Relaxed crystal structures

Cr3V2O8 (P1), relaxed in r2SCAN:
{"group": "P1", "cell": {"a": 5.647, "b": 4.982, "c": 5.424, "alpha": 62.24, "beta": 106.31, "gamma": 89.99}, "sites": [["V", "1a", 0, 0, 0], ["V", "1a", 0.6284, 0.7652, 0.4579], ["Cr", "1a", 0.2485, 0.5081, 0.9696], ["Cr", "1a", 0.7501, 0.4882, 0.0443], ["Cr", "1a", 0.369, 0.2288, 0.5451], ["O", "1a", 0.0738, 0.2193, 0.2374], ["O", "1a", 0.9237, 0.7753, 0.7776], ["O", "1a", 0.5495, 0.2132, 0.2718], ["O", "1a", 0.4476, 0.7796, 0.745], ["O", "1a", 0.3075, 0.6809, 0.247], ["O", "1a", 0.6801, 0.3151, 0.7629], ["O", "1a", 0.8157, 0.7365, 0.2422], ["O", "1a", 0.1791, 0.259, 0.7772]]}
